Relaxed point defects in TiSiAs4Rb4 (I222)

Each is one defect in a periodic cell, named by the atoms that it adds and removes. Nearby atoms may have rearranged, and its site needn't be the most stable one. Unless it was free, the lattice is the bulk crystal's, which may come from another functional.

One As vacancy (As19Rb20Si5Ti5, charge +1), relaxed in r2SCAN+rVV10:
49
Lattice="-3.7187 6.8975 9.3592 3.7187 6.8975 -9.3592 -11.1562 6.8975 -3.1197" pbc="T T T"
Ti -7.483 13.711 -12.34
Rb -4.781 11.613 -10.929
Si -7.361 13.831 -9.525
As -6.083 12.515 -7.981
As -8.589 15.243 -8.023
As -2.48 8.237 -7.764
Rb 0.975 8.921 -7.805
Rb -2.557 11.752 -7.73
Ti -7.418 13.824 -6.348
As -2.436 5.551 -4.765
As -5.016 8.237 -4.753
Rb -4.836 11.764 -4.751
Rb -10.025 15.868 -4.762
Rb 1.121 4.901 -4.696
Rb -1.141 8.938 -4.667
Rb -8.516 8.987 -4.654
As -8.749 12.479 -4.717
As -6.134 15.119 -4.666
As -1.233 12.476 -4.491
Si -7.451 13.774 -3.19
Ti -3.727 6.883 -3.121
As -6.193 12.404 -1.686
As -8.768 15.085 -1.688
Rb -1.162 4.872 -1.593
Rb -6.171 8.948 -1.569
Rb -10.069 11.739 -1.589
Rb -2.658 11.739 -1.56
Rb -4.879 15.811 -1.571
As -5.015 5.538 -1.469
As -2.449 8.234 -1.476
Si -3.719 6.875 0.031
Ti -7.47 13.765 -0.041
As -2.43 5.543 1.541
As -5.019 8.212 1.54
Rb -8.551 8.962 1.515
Rb -4.908 11.715 1.532
Rb -10.009 15.875 1.521
Rb -1.13 8.913 1.577
Rb -12.298 11.809 1.622
As -8.764 12.442 1.604
As -1.384 12.375 1.593
Si -7.461 13.782 3.101
Ti -3.699 6.913 3.18
Rb -6.279 8.941 4.745
Rb -9.986 11.72 4.691
As -2.421 8.294 4.818
As -13.511 12.525 4.758
Si -3.662 6.948 6.341
As -4.944 8.266 7.903

One Ti vacancy (As20Rb20Si5Ti4, charge -4), relaxed in r2SCAN+rVV10:
49
Lattice="-3.7187 6.8975 9.3592 3.7187 6.8975 -9.3592 -11.1562 6.8975 -3.1197" pbc="T T T"
Rb -5.339 12.046 -11.202
Si -7.434 13.741 -9.163
Rb 1.624 8.546 -8.1
Rb -2.654 11.749 -7.998
As -2.333 8.307 -7.667
As -6.001 12.519 -7.629
As -8.864 14.909 -7.62
Si -3.718 6.979 -6.244
Ti -7.413 13.73 -6.067
As -1.433 12.518 -4.862
As -2.455 5.607 -4.764
As -5.095 8.313 -4.819
Rb -1.013 9.087 -4.654
Rb -9.986 15.766 -4.587
Rb -4.783 11.756 -4.493
As -6.168 15.204 -4.473
Rb -9.064 8.545 -4.388
As -8.559 12.285 -4.368
Rb 1.147 4.56 -4.349
Ti -3.787 6.987 -3.211
Si -7.36 13.817 -2.967
Rb -1.099 4.938 -1.672
As -5.203 5.708 -1.668
As -2.462 8.304 -1.601
Rb -6.47 9.117 -1.622
Rb -10.057 11.842 -1.46
As -5.953 12.603 -1.462
As -8.683 15.211 -1.526
Rb -4.688 16.018 -1.505
Rb -2.1 12.04 -1.287
As -9.941 8.449 -1.059
Si -3.792 6.917 -0.161
Ti -7.363 13.886 0.082
As -2.593 5.385 1.237
Rb -12.302 11.455 1.213
As -4.981 8.307 1.344
Rb -1.166 8.874 1.46
Rb -10.141 15.981 1.533
Rb -4.679 11.816 1.63
As -8.706 12.514 1.631
Rb -8.539 8.975 1.8
As -1.234 12.166 2.077
Ti -3.737 6.83 2.937
As -13.641 12.159 4.152
Rb -6.342 8.963 4.431
As -2.288 8.011 4.494
Rb -10.192 11.816 4.598
Si -3.72 6.839 6.034
As -4.937 8.442 7.291

One Ti vacancy (As20Rb20Si5Ti4, charge -3, atomic moments summing to 0.5 μB), relaxed in r2SCAN+rVV10:
49
Lattice="-3.7187 6.8975 9.3592 3.7187 6.8975 -9.3592 -11.1562 6.8975 -3.1197" pbc="T T T"
Rb -5.26 12.035 -11.159
Si -7.45 13.752 -9.155
Rb 1.514 8.577 -8.061
Rb -2.643 11.737 -7.968
As -2.34 8.287 -7.669
As -6.01 12.528 -7.654
As -8.893 14.91 -7.633
Si -3.718 6.952 -6.244
Ti -7.419 13.739 -6.077
As -2.456 5.587 -4.753
As -5.089 8.293 -4.818
As -1.425 12.522 -4.836
Rb -1.058 9.069 -4.649
Rb -10.007 15.76 -4.585
Rb -4.793 11.743 -4.522
As -6.167 15.206 -4.496
Rb 1.158 4.571 -4.397
Rb -8.955 8.579 -4.425
As -8.558 12.29 -4.385
Ti -3.79 6.973 -3.198
Si -7.354 13.817 -2.983
Rb -1.075 4.958 -1.66
As -5.216 5.711 -1.645
As -2.472 8.302 -1.588
Rb -6.439 9.125 -1.623
Rb -10.074 11.862 -1.47
As -5.938 12.604 -1.487
As -8.674 15.209 -1.54
Rb -4.718 16.025 -1.503
Rb -2.182 12.026 -1.33
As -10.001 8.432 -1.115
Si -3.797 6.918 -0.145
Ti -7.361 13.869 0.068
As -2.593 5.392 1.257
Rb -12.312 11.468 1.263
As -4.983 8.309 1.368
Rb -1.148 8.869 1.457
Rb -10.098 15.967 1.527
Rb -4.7 11.81 1.621
As -8.704 12.493 1.621
Rb -8.526 8.96 1.748
As -1.2 12.215 2.003
Ti -3.734 6.838 2.948
As -13.678 12.21 4.226
As -2.26 8.01 4.506
Rb -6.351 8.949 4.484
Rb -10.172 11.81 4.604
Si -3.706 6.848 6.022
As -4.874 8.421 7.348

One Si vacancy (As20Rb20Si4Ti5, charge -4), relaxed in r2SCAN+rVV10:
49
Lattice="-3.7187 6.8975 9.3592 3.7187 6.8975 -9.3592 -11.1562 6.8975 -3.1197" pbc="T T T"
Rb -5.316 12.06 -10.646
Rb -2.717 11.585 -7.84
As -2.263 8.11 -7.57
Rb 1.554 8.714 -7.52
As -6.133 12.306 -7.357
As -8.729 15.392 -7.358
Si -3.653 6.806 -6.146
Ti -7.423 13.879 -5.998
Rb 1.599 5.167 -4.959
Rb -8.593 9.206 -5.008
As -1.284 12.427 -4.814
As -2.329 5.481 -4.686
As -4.999 8.158 -4.716
Rb -0.987 8.903 -4.547
Rb -4.841 11.709 -4.437
Rb -9.999 16.106 -4.363
As -8.843 12.644 -4.337
As -6.021 15.141 -4.308
Ti -3.72 6.791 -3.125
Si -7.415 13.865 -2.907
As -9.859 8.483 -2.003
Rb -2.599 11.708 -1.808
Rb -6.445 8.898 -1.698
Rb -0.973 4.757 -1.625
As -5.116 5.486 -1.563
As -2.435 8.152 -1.532
Rb -9.996 11.792 -1.404
As -6.154 12.422 -1.436
As -8.624 15.257 -1.356
Rb -4.704 15.827 -1.282
Si -3.786 6.806 -0.102
Ti -7.385 13.77 0.175
As -1.302 12.3 1.113
As -5.171 8.114 1.321
Rb -8.989 8.717 1.281
As -2.475 5.459 1.362
Rb -12.307 11.799 1.398
Rb -1.131 8.905 1.478
Rb -4.716 11.586 1.594
Rb -10.031 15.81 1.641
As -8.687 12.361 1.75
Ti -3.77 6.879 2.935
As -13.473 12.641 4.328
Rb -6.451 8.921 4.398
As -2.531 8.362 4.469
Rb -10.183 11.652 4.73
Si -3.74 6.969 6.019
As -5.137 8.243 7.422
Ti -3.735 6.978 9.112

One Si vacancy (As20Rb20Si4Ti5, charge -3, atomic moments summing to 0.4 μB), relaxed in r2SCAN+rVV10:
49
Lattice="-3.7187 6.8975 9.3592 3.7187 6.8975 -9.3592 -11.1562 6.8975 -3.1197" pbc="T T T"
Rb -5.201 12.041 -10.685
Rb -2.702 11.573 -7.826
As -2.237 8.102 -7.6
Rb 1.472 8.719 -7.569
As -6.219 12.288 -7.428
As -8.664 15.381 -7.438
Si -3.643 6.823 -6.167
Ti -7.44 13.86 -6.016
Rb -8.592 9.217 -4.956
Rb 1.485 5.147 -4.921
As -1.271 12.409 -4.757
As -2.328 5.506 -4.688
As -4.986 8.185 -4.74
Rb -0.988 8.897 -4.548
Rb -4.805 11.72 -4.507
As -8.892 12.666 -4.372
As -6.01 15.107 -4.369
Rb -10.007 16.114 -4.407
Ti -3.719 6.824 -3.127
Si -7.422 13.857 -2.945
As -9.925 8.475 -1.924
Rb -6.45 8.892 -1.695
Rb -2.637 11.72 -1.741
Rb -1.034 4.746 -1.601
As -5.117 5.514 -1.565
As -2.45 8.178 -1.509
As -6.167 12.406 -1.491
Rb -10.015 11.818 -1.409
As -8.596 15.273 -1.398
Rb -4.747 15.854 -1.338
Si -3.797 6.822 -0.082
Ti -7.367 13.775 0.139
As -1.217 12.278 1.18
Rb -8.907 8.726 1.326
As -2.499 5.466 1.388
As -5.194 8.103 1.356
Rb -12.291 11.825 1.401
Rb -1.105 8.863 1.507
Rb -4.735 11.572 1.578
Rb -10.051 15.767 1.608
As -8.663 12.371 1.721
Ti -3.784 6.876 2.974
As -13.422 12.661 4.364
As -2.557 8.374 4.513
Rb -6.405 8.946 4.455
Rb -10.125 11.643 4.706
Si -3.734 6.96 6.059
As -5.145 8.207 7.487
Ti -3.713 6.957 9.133

One interstitial As atom (As21Rb20Si5Ti5, charge +1), loosely relaxed in r2SCAN+rVV10:
51
Lattice="-3.7187 6.8975 9.3592 3.7187 6.8975 -9.3592 -11.1562 6.8975 -3.1197" pbc="T T T"
Rb -4.808 11.738 -11.054
Si -7.373 13.748 -9.411
As -6.083 12.323 -7.984
Rb 1.129 9.03 -7.799
Rb -2.536 11.799 -7.803
As -8.879 14.885 -7.812
As -2.42 8.318 -7.738
As -7.31 16.205 -6.436
Ti -7.388 13.515 -6.322
Si -3.668 6.924 -6.248
As -4.99 8.247 -4.764
Rb 1.053 4.716 -4.654
As -2.35 5.621 -4.747
Rb -4.801 11.651 -4.708
Rb -8.548 8.863 -4.64
Rb -1.175 9.064 -4.646
As -8.659 12.325 -4.582
As -1.372 12.556 -4.628
As -6.146 14.952 -4.643
Rb -10.153 15.784 -4.618
Ti -3.678 6.935 -3.126
Si -7.531 13.772 -3.043
As -6.065 12.565 -1.653
Rb -1.096 4.909 -1.557
Rb -6.216 9.046 -1.633
As -8.785 15.14 -1.599
Rb -4.863 15.936 -1.558
As -5.004 5.624 -1.49
As -9.873 8.266 -1.485
As -2.412 8.298 -1.503
Rb -10.037 11.734 -1.475
Rb -2.587 11.787 -1.539
Ti -0.064 0.054 -0.005
Si -3.674 6.943 -0.009
Ti -7.409 13.839 0.021
Rb -8.215 8.821 1.385
As -2.402 5.605 1.496
As -4.872 8.371 1.47
Rb -4.828 11.847 1.532
Rb -12.325 11.92 1.521
Rb -1.161 9.036 1.604
As -8.625 12.422 1.628
Rb -10.051 15.774 1.564
As -1.386 12.543 1.664
Ti -3.715 6.958 3.116
Rb -6.311 9.037 4.641
As -13.695 12.451 4.625
Rb -9.991 11.875 4.711
As -2.43 8.254 4.786
Si -3.778 6.942 6.251
As -5.047 8.318 7.74

One interstitial As atom (As21Rb20Si5Ti5, charge +3), relaxed in r2SCAN+rVV10:
51
Lattice="-3.7187 6.8975 9.3592 3.7187 6.8975 -9.3592 -11.1562 6.8975 -3.1197" pbc="T T T"
Rb -4.752 11.86 -10.891
Si -7.396 13.752 -9.379
Rb -6.193 9.398 -8.008
Rb 1.115 8.819 -7.925
As -8.907 14.885 -7.95
As -5.963 12.655 -7.844
As -2.647 8.171 -7.718
Rb -2.528 11.737 -7.679
Ti -7.482 13.78 -6.253
Rb 1.123 4.692 -4.783
As -2.654 5.481 -4.796
As -5.345 8.15 -4.761
Rb -10.064 16.004 -4.772
Rb -1.177 8.807 -4.706
As -8.986 12.653 -4.654
Rb -4.892 11.646 -4.604
As -1.117 12.382 -4.583
As -6.082 14.935 -4.566
Rb -8.667 9.403 -4.433
Ti -10.912 6.939 -3.15
Ti -3.895 6.849 -3.122
Si -7.552 13.757 -3.126
Rb -1.248 4.848 -1.706
As -8.708 15.271 -1.683
As -2.551 8.264 -1.6
Rb -2.683 11.81 -1.561
Rb -10.183 11.86 -1.604
As -6.451 12.352 -1.513
Rb -4.92 15.747 -1.47
As -5.035 5.522 -1.407
As -9.954 8.381 -1.445
Rb -6.394 8.862 -1.441
Si -3.738 6.939 -0.006
Ti -7.733 13.819 0.01
Rb -12.463 11.275 1.279
As -2.465 5.494 1.393
Rb -1.081 8.858 1.439
Rb -4.82 11.81 1.54
As -1.04 12.351 1.471
As -4.91 8.263 1.608
Rb -8.593 9.109 1.632
As -9.27 12.601 1.778
Ti -3.572 6.829 3.107
Si -7.647 13.767 3.149
As -11.226 13.878 3.09
As -13.105 12.597 4.439
Rb -6.351 8.793 4.688
As -2.066 8.092 4.762
Rb -9.898 11.335 4.935
Si -3.57 6.867 6.197
As -4.829 8.196 7.686

One interstitial As atom (As21Rb20Si5Ti5, charge -1), loosely relaxed in r2SCAN+rVV10:
51
Lattice="-3.7187 6.8975 9.3592 3.7187 6.8975 -9.3592 -11.1562 6.8975 -3.1197" pbc="T T T"
Rb -4.923 11.791 -10.945
Si -7.541 13.84 -9.378
As -6.272 12.363 -8.015
Rb -2.751 11.846 -7.758
As -8.632 15.277 -7.813
Rb 1.022 9.101 -7.713
As -2.704 8.378 -7.612
Rb -6.493 9.054 -7.406
Ti -7.326 13.756 -6.316
Si -3.809 6.868 -6.143
As -5.639 14.745 -4.827
Rb 1.104 4.89 -4.65
As -2.375 5.602 -4.683
Rb -4.843 11.397 -4.656
As -8.656 12.442 -4.704
As -5.266 7.941 -4.578
Rb -8.686 8.874 -4.61
Rb -1.124 8.927 -4.609
As -1.371 12.428 -4.599
Rb -10.171 15.648 -4.566
Si -7.158 13.693 -3.341
Ti -3.778 6.777 -3.032
As -7.851 15.592 -2.174
Rb -9.949 11.513 -1.615
As -6.333 12.345 -1.579
Rb -1.092 4.933 -1.497
As -9.865 8.138 -1.531
As -2.562 8.269 -1.472
Rb -6.322 8.836 -1.518
Rb -2.715 11.787 -1.546
As -4.95 5.36 -1.374
Rb -4.684 15.589 -1.426
As -9.773 14.758 -1.016
Ti -0.105 13.785 -0.005
Ti -7.698 13.9 0.015
Si -3.741 6.849 0.052
As -5.056 8.21 1.522
Rb -8.558 8.922 1.464
Rb -5.064 11.816 1.526
As -2.37 5.623 1.56
Rb -1.562 9.25 1.621
Rb -12.192 11.921 1.583
As -1.593 12.681 1.628
As -8.696 12.349 1.735
Ti -3.76 6.871 3.156
As -13.741 12.333 4.634
Rb -6.185 9.04 4.655
As -2.509 8.239 4.796
Rb -10.054 11.347 4.813
Si -3.787 6.851 6.258
As -4.977 8.322 7.729

One interstitial As atom (As21Rb20Si5Ti5, charge +2, atomic moments summing to 0.7 μB), loosely relaxed in r2SCAN+rVV10:
51
Lattice="-3.7187 6.8975 9.3592 3.7187 6.8975 -9.3592 -11.1562 6.8975 -3.1197" pbc="T T T"
Rb -4.797 11.866 -10.906
Si -7.429 13.775 -9.369
Rb -6.161 9.353 -7.98
Rb 1.089 8.842 -7.886
As -5.996 12.64 -7.855
As -8.916 14.906 -7.912
As -2.572 8.209 -7.71
Rb -2.55 11.749 -7.704
Ti -7.476 13.783 -6.248
As -2.621 5.465 -4.81
As -5.297 8.112 -4.754
Rb 1.134 4.683 -4.741
Rb -1.187 8.809 -4.679
Rb -10.066 15.99 -4.745
Rb -4.899 11.636 -4.631
As -1.158 12.374 -4.578
As -8.931 12.617 -4.639
As -6.077 14.977 -4.595
Rb -8.671 9.324 -4.452
Ti -3.852 6.841 -3.131
Ti -11.038 6.955 -3.128
Si -7.513 13.782 -3.132
Rb -1.223 4.855 -1.686
As -8.699 15.269 -1.692
As -2.523 8.248 -1.572
Rb -2.668 11.786 -1.55
Rb -10.138 11.864 -1.588
As -6.358 12.377 -1.564
Rb -6.374 8.869 -1.468
Rb -4.89 15.786 -1.504
As -5.051 5.531 -1.423
As -9.96 8.37 -1.441
Si -3.733 6.914 -0.008
Ti -7.616 13.846 -0.018
Rb -12.452 11.286 1.326
As -2.456 5.481 1.406
Rb -1.089 8.861 1.474
Rb -4.823 11.804 1.534
As -1.13 12.367 1.531
As -4.908 8.251 1.598
Rb -8.59 9.119 1.611
As -9.141 12.645 1.652
As -11.275 13.802 3.015
Ti -3.595 6.804 3.112
Si -7.602 13.774 3.118
As -13.262 12.612 4.569
Rb -6.352 8.796 4.661
As -2.099 8.047 4.782
Rb -9.944 11.408 4.862
Si -3.627 6.859 6.239
As -4.916 8.227 7.675

One interstitial Rb atom (As20Rb21Si5Ti5, charge +1), relaxed in r2SCAN+rVV10:
51
Lattice="-3.7187 6.8975 9.3592 3.7187 6.8975 -9.3592 -11.1562 6.8975 -3.1197" pbc="T T T"
Rb -4.794 11.853 -11
Si -7.449 13.787 -9.363
Rb -5.926 9.285 -7.965
As -6.053 12.561 -7.882
As -8.816 15.026 -7.863
Rb 1.115 8.89 -7.834
Rb -2.522 11.738 -7.791
As -2.383 8.212 -7.742
Si -3.686 6.893 -6.242
Ti -7.435 13.789 -6.239
As -4.915 8.326 -4.752
Rb 1.094 4.87 -4.678
As -2.415 5.553 -4.735
Rb -1.168 8.933 -4.651
Rb -4.806 11.764 -4.685
Rb -10.054 15.826 -4.663
As -1.301 12.451 -4.631
As -8.822 12.564 -4.6
As -6.049 15.021 -4.616
Rb -8.938 9.291 -4.515
Ti -3.698 6.918 -3.109
Si -7.421 13.783 -3.119
Rb -1.194 4.844 -1.577
Rb -6.352 8.905 -1.6
As -6.172 12.388 -1.641
As -8.637 15.195 -1.635
As -4.988 5.552 -1.494
As -9.947 8.297 -1.487
As -2.417 8.252 -1.48
Rb -2.613 11.727 -1.549
Rb -10.077 11.852 -1.486
Rb -4.83 15.79 -1.521
Si -3.719 6.915 -0.005
Ti -7.401 13.773 -0.018
Ti -0.019 13.774 0.01
Rb -12.648 11.403 1.404
As -2.448 5.551 1.484
As -5.018 8.252 1.474
Rb -8.537 8.934 1.543
Rb -4.823 11.726 1.543
Rb -1.084 8.908 1.597
As -8.648 12.384 1.622
As -1.258 12.394 1.632
Ti -3.734 6.92 3.102
Rb -11.155 13.809 3.117
Rb -6.265 8.932 4.648
As -13.66 12.377 4.606
As -2.516 8.327 4.748
Rb -9.658 11.401 4.823
Si -3.745 6.891 6.235
As -5.045 8.212 7.739

One interstitial Ti atom (As20Rb20Si5Ti6, charge +4), relaxed in r2SCAN+rVV10:
51
Lattice="-3.7187 6.8975 9.3592 3.7187 6.8975 -9.3592 -11.1562 6.8975 -3.1197" pbc="T T T"
Rb -4.726 11.865 -10.807
Si -7.439 13.762 -9.328
Rb 0.868 8.673 -7.93
As -9.123 14.655 -7.921
Rb -6.207 9.505 -7.781
As -5.852 12.821 -7.848
As -2.803 8.156 -7.729
Rb -2.45 11.75 -7.559
Ti -7.47 13.826 -6.283
Rb -9.992 16.132 -4.851
Rb 0.839 4.725 -4.819
Rb -1.305 8.748 -4.72
As -8.87 12.591 -4.723
As -5.16 8.308 -4.573
Rb -5.003 11.743 -4.569
As -6.133 15.073 -4.601
Rb -8.471 9.321 -4.366
Si -7.553 13.82 -3.162
Ti -3.831 6.85 -3.091
Ti -10.978 6.964 -3.041
Rb -10.095 11.936 -1.815
Rb -1.213 4.805 -1.748
As -8.727 15.32 -1.72
Rb -2.556 11.691 -1.64
As -2.409 8.189 -1.535
As -6.49 12.402 -1.52
Rb -5.046 15.808 -1.484
As -10.041 8.45 -1.375
As -4.997 5.538 -1.329
Rb -6.351 8.851 -1.342
Si -3.638 6.91 0.026
Ti -7.863 13.825 -0.014
Rb -11.904 10.566 0.618
As -2.353 5.439 1.414
Rb -0.984 8.88 1.472
Rb -4.878 11.826 1.481
As -1.057 12.334 1.521
As -4.781 8.206 1.709
Rb -8.452 9.316 1.712
As -9.675 12.904 1.727
Ti -12.166 13.233 2.357
Ti -3.326 6.824 3.116
Si -7.844 13.83 3.19
As -6.569 12.281 4.457
As -13.009 12.865 4.629
Rb -6.333 8.732 4.711
As -3.964 5.222 4.909
As -2.111 8.391 4.88
Rb -9.941 11.509 4.963
Si -3.524 7.006 6.353
As -4.948 8.161 7.753

One interstitial Ti atom (As20Rb20Si5Ti6, charge +3, atomic moments summing to 0.9 μB), relaxed in r2SCAN+rVV10:
51
Lattice="-3.7187 6.8975 9.3592 3.7187 6.8975 -9.3592 -11.1562 6.8975 -3.1197" pbc="T T T"
Rb -4.736 11.886 -10.854
Si -7.406 13.757 -9.369
Rb -6.157 9.477 -8.091
Rb 1.141 8.828 -7.941
As -8.952 14.831 -7.931
As -5.927 12.709 -7.839
As -2.767 8.233 -7.672
Rb -2.497 11.811 -7.612
Ti -7.465 13.785 -6.246
Rb 1.177 4.602 -4.776
As -2.835 5.45 -4.822
As -5.631 8.023 -4.778
Rb -10.063 16.087 -4.787
Rb -1.191 8.72 -4.717
As -9.007 12.713 -4.655
Rb -4.941 11.502 -4.598
As -0.941 12.346 -4.553
As -5.977 14.83 -4.564
Rb -8.769 9.48 -4.407
Ti -4.02 6.849 -3.138
Ti -10.917 6.932 -3.126
Si -7.524 13.757 -3.128
Rb -1.279 4.919 -1.771
As -2.644 8.296 -1.662
As -8.665 15.297 -1.717
Rb -10.195 11.881 -1.64
Rb -2.655 11.866 -1.592
As -6.427 12.349 -1.512
As -5.038 5.502 -1.387
As -9.981 8.398 -1.419
Rb -6.444 8.864 -1.382
Rb -4.92 15.738 -1.432
Si -3.751 6.969 -0.009
Ti -7.726 13.826 -0.013
Rb -12.468 11.185 1.264
As -2.462 5.5 1.365
Rb -1.05 8.861 1.358
As -1.061 12.349 1.491
As -4.859 8.293 1.644
Rb -4.84 11.856 1.576
As -9.364 12.666 1.637
As -13.016 14.917 1.637
Rb -8.583 9.183 1.651
Ti -3.477 6.851 3.117
Ti -11.178 13.799 3.106
Si -7.808 13.764 3.111
As -12.996 12.676 4.582
Rb -6.299 8.719 4.705
Rb -9.9 11.187 4.953
Si -3.404 6.868 6.229
As -4.72 8.24 7.654

As in place of one Rb atom (As21Rb19Si5Ti5, charge -2), loosely relaxed in r2SCAN+rVV10:
50
Lattice="-3.7187 6.8975 9.3592 3.7187 6.8975 -9.3592 -11.1562 6.8975 -3.1197" pbc="T T T"
Rb -4.885 11.798 -11.056
Si -7.482 13.777 -9.474
As -6.164 12.379 -8.048
As -8.711 15.146 -7.948
Rb 1.023 8.846 -7.843
Rb -2.676 11.741 -7.815
As -2.65 8.236 -7.741
Ti -7.335 13.781 -6.39
Si -3.628 6.826 -6.111
Rb -4.891 11.613 -4.772
As -8.53 12.379 -4.774
As -5.934 15.051 -4.803
Rb -10.058 15.678 -4.802
Rb 1.167 4.792 -4.658
Rb -8.632 8.902 -4.67
Rb -1.163 9.048 -4.709
As -2.171 5.659 -4.592
As -5.01 8.108 -4.618
As -1.542 12.535 -4.591
Si -7.252 13.719 -3.321
Ti -3.643 6.813 -3.019
As -8.386 15.282 -1.95
As -6.1 12.414 -1.677
As -9.953 8.235 -1.622
Rb -6.375 8.95 -1.599
As -5.069 5.493 -1.484
Rb -2.646 11.642 -1.55
Rb -4.871 15.729 -1.523
As -2.394 8.143 -1.368
As -9.906 13.664 -0.987
Rb -0.659 4.914 -0.852
Ti -0.051 13.732 -0.09
Si -3.821 6.837 0.049
Ti -7.668 13.54 -0.017
Rb -11.893 11.849 1.175
Rb -8.581 8.868 1.354
As -5.09 8.284 1.464
Rb -4.888 11.797 1.548
As -2.791 5.377 1.602
As -1.377 12.429 1.559
Rb -1.256 8.946 1.653
Rb -9.993 15.798 1.705
As -8.447 12.135 1.914
Ti -3.904 6.893 3.146
As -13.667 12.346 4.488
Rb -6.301 9.141 4.649
As -2.469 8.162 4.729
Rb -10.099 11.647 4.751
Si -3.807 6.863 6.201
As -5.023 8.27 7.709

As in place of one Ti atom (As21Rb20Si5Ti4, charge +1), relaxed in r2SCAN+rVV10:
50
Lattice="-3.7187 6.8975 9.3592 3.7187 6.8975 -9.3592 -11.1562 6.8975 -3.1197" pbc="T T T"
Rb -4.911 11.839 -10.96
Si -7.448 13.812 -9.198
Rb 1.16 8.879 -7.8
Rb -2.616 11.689 -7.818
As -6.144 12.439 -7.801
As -8.728 15.182 -7.772
As -2.394 8.197 -7.697
Ti -7.429 13.792 -6.172
As -5.068 8.197 -4.776
Rb 1.106 4.906 -4.651
As -2.445 5.523 -4.734
Rb -8.623 8.881 -4.671
Rb -4.844 11.684 -4.658
As -1.317 12.439 -4.682
Rb -1.15 8.938 -4.638
As -8.703 12.423 -4.566
As -6.099 15.116 -4.585
Rb -10.066 15.766 -4.648
Ti -3.758 6.897 -3.137
Si -7.405 13.795 -3.086
Rb -1.126 4.943 -1.581
Rb -6.323 8.996 -1.62
As -6.091 12.475 -1.602
As -8.674 15.184 -1.613
As -5.088 5.582 -1.518
As -10.058 8.302 -1.468
As -2.498 8.284 -1.506
Rb -10.05 11.841 -1.538
Rb -2.552 11.834 -1.523
Rb -4.859 15.897 -1.5
As -0.012 0.013 0
Si -3.77 6.898 -0.034
Ti -7.417 13.792 0.019
As -2.476 5.524 1.446
As -5.079 8.221 1.462
Rb -1.109 8.869 1.525
Rb -12.286 11.8 1.534
Rb -10.032 15.834 1.526
Rb -8.566 8.927 1.563
Rb -4.863 11.697 1.555
As -8.74 12.427 1.614
As -1.128 12.419 1.66
Ti -3.752 6.895 3.049
Si -7.451 13.759 3.121
As -13.772 12.423 4.578
As -2.453 8.285 4.653
Rb -6.334 8.919 4.678
Rb -10.035 11.692 4.682
Si -3.736 6.913 6.077
As -4.846 8.3 7.707

As in place of one Ti atom (As21Rb20Si5Ti4, charge -1), relaxed in r2SCAN+rVV10:
50
Lattice="-3.7187 6.8975 9.3592 3.7187 6.8975 -9.3592 -11.1562 6.8975 -3.1197" pbc="T T T"
Rb -5.015 11.866 -10.991
Si -7.445 13.798 -9.192
Rb -2.62 11.727 -7.875
Rb 1.259 8.82 -7.844
As -2.39 8.245 -7.694
As -6.09 12.482 -7.737
As -8.811 15.069 -7.715
Si -3.729 6.904 -6.237
Ti -7.436 13.776 -6.142
As -2.438 5.558 -4.752
As -5.069 8.239 -4.776
As -1.388 12.486 -4.756
Rb -8.73 8.809 -4.621
Rb -1.119 9.001 -4.647
Rb -4.851 11.72 -4.609
Rb -10.04 15.778 -4.623
Rb 1.118 4.776 -4.537
As -8.674 12.382 -4.499
As -6.146 15.154 -4.536
Ti -3.758 6.915 -3.16
Si -7.409 13.801 -3.042
Rb -1.123 4.895 -1.612
As -5.111 5.605 -1.567
Rb -6.393 9.006 -1.608
As -6.068 12.502 -1.552
As -8.703 15.181 -1.575
As -2.465 8.268 -1.543
Rb -10.047 11.816 -1.507
Rb -2.456 11.844 -1.5
Rb -4.793 15.908 -1.506
As -9.964 8.367 -1.272
Si -3.769 6.902 -0.077
Ti -7.414 13.82 0.042
As -2.503 5.489 1.382
As -5.026 8.268 1.412
Rb -12.285 11.664 1.408
Rb -1.138 8.901 1.509
Rb -10.064 15.885 1.54
Rb -4.777 11.764 1.576
As -8.736 12.461 1.633
Rb -8.534 8.947 1.674
As -1.22 12.359 1.822
Ti -3.749 6.883 3.02
As -13.686 12.322 4.39
As -2.381 8.176 4.603
Rb -6.352 8.947 4.578
Rb -10.12 11.753 4.66
Si -3.738 6.876 6.066
As -4.943 8.324 7.531
As -3.718 6.897 9.355

As in place of one Si atom (As21Rb20Si4Ti5, charge +1), relaxed in r2SCAN+rVV10:
50
Lattice="-3.7187 6.8975 9.3592 3.7187 6.8975 -9.3592 -11.1562 6.8975 -3.1197" pbc="T T T"
Rb -4.823 11.746 -10.949
As -7.433 13.793 -9.362
Rb 1.116 8.945 -7.817
Rb -2.559 11.73 -7.796
As -6.148 12.393 -7.834
As -8.71 15.201 -7.833
As -2.409 8.24 -7.729
Si -3.704 6.896 -6.236
Ti -7.44 13.79 -6.179
As -5.003 8.251 -4.76
Rb 1.113 4.856 -4.657
As -2.404 5.564 -4.746
Rb -8.522 8.941 -4.709
Rb -1.15 8.954 -4.657
Rb -4.817 11.747 -4.67
Rb -10.067 15.832 -4.659
As -8.724 12.448 -4.592
As -1.298 12.452 -4.621
As -6.156 15.138 -4.601
Ti -3.714 6.907 -3.126
Si -7.437 13.795 -3.091
Rb -1.143 4.86 -1.585
Rb -6.277 8.947 -1.587
Rb -2.615 11.743 -1.575
As -6.14 12.446 -1.625
As -8.724 15.152 -1.619
As -5.023 5.561 -1.507
As -9.854 8.285 -1.529
As -2.428 8.25 -1.489
Rb -10.04 11.797 -1.52
Rb -4.84 15.857 -1.526
Si -3.726 6.894 -0.012
Ti -7.425 13.797 0.013
As -2.44 5.542 1.482
As -5.021 8.237 1.482
Rb -4.878 11.726 1.546
Rb -12.26 11.812 1.514
Rb -10.029 15.778 1.535
Rb -8.547 8.947 1.579
Rb -1.129 8.891 1.578
As -8.71 12.439 1.631
As -1.293 12.405 1.588
Ti -3.725 6.901 3.102
Rb -6.308 8.962 4.644
As -13.583 12.445 4.583
As -2.432 8.26 4.733
Rb -10.006 11.755 4.692
Si -3.715 6.9 6.205
As -4.99 8.243 7.72
Ti -3.703 6.891 9.295
